Relaxed structures from a DFT study of In on Ti's site in Ti (P63/mmc)

They can include metastable forms and reference structures, such as a clean host or a free molecule. Learned potentials proposed many of the starting structures, and made any amorphous part.

A periodic cell (InTi95), relaxed in PBEsol:
96
Lattice="11.6032 0 0 -5.8016 10.0487 0 0 0 13.7671" pbc="T T T"
In 0.003 1.676 1.142
Ti 2.919 1.705 1.143
Ti 5.805 1.673 1.141
Ti 8.69 1.704 1.142
Ti -1.48 4.187 1.142
Ti 1.487 4.187 1.142
Ti 4.363 4.194 1.143
Ti 7.247 4.193 1.142
Ti -2.895 6.702 1.143
Ti 0.004 6.688 1.143
Ti 2.902 6.702 1.142
Ti 5.805 6.689 1.141
Ti -4.364 9.186 1.142
Ti -1.456 9.217 1.142
Ti 1.464 9.218 1.143
Ti 4.373 9.185 1.142
Ti 4.352 0.842 3.442
Ti 7.258 0.844 3.442
Ti 5.804 3.357 3.439
Ti -1.45 5.858 3.442
Ti 1.457 5.857 3.443
Ti 4.361 5.86 3.44
Ti 7.249 5.858 3.44
Ti -2.903 8.377 3.443
Ti 0.003 8.374 3.429
Ti 2.91 8.376 3.442
Ti 1.471 0.824 3.476
Ti 10.134 0.828 3.476
Ti 0.004 3.376 3.476
Ti 2.928 3.365 3.465
Ti 8.68 3.364 3.465
Ti 5.807 8.345 3.464
Ti 0.003 1.677 5.692
Ti 2.904 1.675 5.737
Ti 5.805 1.678 5.731
Ti 8.706 1.675 5.74
Ti -1.447 4.189 5.738
Ti 1.454 4.188 5.74
Ti 4.359 4.191 5.739
Ti 7.251 4.191 5.739
Ti -2.899 6.699 5.73
Ti 0.003 6.698 5.724
Ti 2.906 6.7 5.731
Ti 5.805 6.696 5.739
Ti -4.347 9.213 5.74
Ti -1.447 9.213 5.725
Ti 1.455 9.213 5.723
Ti 4.356 9.213 5.737
Ti 1.444 0.846 8.025
Ti 4.357 0.833 8.025
Ti 7.252 0.833 8.026
Ti 10.167 0.843 8.025
Ti 0.002 3.34 8.026
Ti 5.806 3.346 8.025
Ti 2.906 3.35 8.026
Ti 8.705 3.352 8.026
Ti -1.444 5.868 8.026
Ti 1.451 5.868 8.026
Ti 4.35 5.866 8.025
Ti 7.26 5.866 8.026
Ti -2.891 8.376 8.026
Ti 0.005 8.374 8.025
Ti 2.899 8.377 8.025
Ti 5.805 8.374 8.026
Ti 2.904 1.674 10.313
Ti 5.804 1.679 10.322
Ti 8.707 1.674 10.312
Ti -1.447 4.189 10.314
Ti 1.454 4.188 10.313
Ti 4.359 4.191 10.312
Ti 7.25 4.19 10.312
Ti -2.899 6.699 10.321
Ti 0.003 6.699 10.328
Ti 2.906 6.7 10.321
Ti 5.805 6.695 10.313
Ti -4.347 9.214 10.314
Ti -1.446 9.213 10.328
Ti 1.455 9.213 10.327
Ti 4.355 9.213 10.314
Ti 0.003 1.676 10.358
Ti 1.474 0.829 12.575
Ti 4.351 0.843 12.609
Ti 7.259 0.843 12.609
Ti 10.136 0.828 12.575
Ti 0.004 3.375 12.575
Ti 2.931 3.365 12.587
Ti 5.805 3.36 12.612
Ti 8.68 3.364 12.586
Ti -1.45 5.858 12.61
Ti 1.457 5.857 12.609
Ti 4.36 5.86 12.611
Ti 7.25 5.859 12.611
Ti 5.806 8.346 12.587
Ti -2.903 8.376 12.609
Ti 0.005 8.375 12.623
Ti 2.91 8.376 12.609
